Relaxed structures: Im-3m Na(110) on Pm-3m YbIn(110)

3 cells of Na(110) on 2 of YbIn(110), with [1-1-1] along [001]; the film is strained by +3.3% and +3.3% in the plane and −2.4% along its normal. The learned potential PET-MAD placed the film on the substrate, for up to three pairs of terminations. DFT then relaxed up to 6 Å on each side of the interface, with the rest of the substrate held and the rest of the film rigid, and the same atoms of each slab alone.

The interface (In10Na12Yb10), relaxed in r2SCAN+rVV10:
32
Lattice="3.7409 0 0 0 10.5809 0 0 0 35.84" pbc="T T F"
Yb 0 0.006 6.592
Yb 0 5.297 6.592
In 1.866 2.654 6.968
In 1.866 7.944 6.968
In 1.872 0.003 9.337
In 1.872 5.294 9.337
Yb 3.74 2.647 9.644
Yb 3.74 7.937 9.644
Yb 0 0 12.273
In 1.87 2.645 12.273
Yb 0 5.29 12.273
In 1.87 7.936 12.273
In 1.869 5.267 14.891
In 1.87 10.558 14.882
Yb 0.002 2.623 15.04
Yb 3.737 7.914 15.058
Yb 3.739 5.277 17.536
Yb 0 10.569 17.52
In 1.882 2.655 17.807
In 1.854 7.901 17.85
Na 0.098 2.102 20.445
Na 3.608 8.622 20.492
Na 1.87 5.377 20.665
Na 1.911 0.141 23.295
Na 3.211 3.686 23.589
Na 0.776 7.172 23.607
Na 0.743 1.916 26.426
Na 1.99 5.443 26.426
Na 3.237 8.97 26.426
Na 1.99 0.157 29.312
Na 3.237 3.684 29.312
Na 0.743 7.211 29.312

The strained slab of Im-3m Na(110) alone (Na12), relaxed in r2SCAN+rVV10:
12
Lattice="3.7409 0 0 0 10.5809 0 0 0 22.4" pbc="T T F"
Na 0.742 1.931 6.958
Na 1.985 5.46 6.951
Na 3.243 8.981 6.96
Na 1.988 0.165 9.698
Na 3.22 3.692 9.695
Na 0.744 7.217 9.7
Na 0.74 1.931 12.628
Na 1.987 5.458 12.628
Na 3.234 8.985 12.628
Na 1.987 0.172 15.514
Na 3.234 3.699 15.514
Na 0.74 7.226 15.514
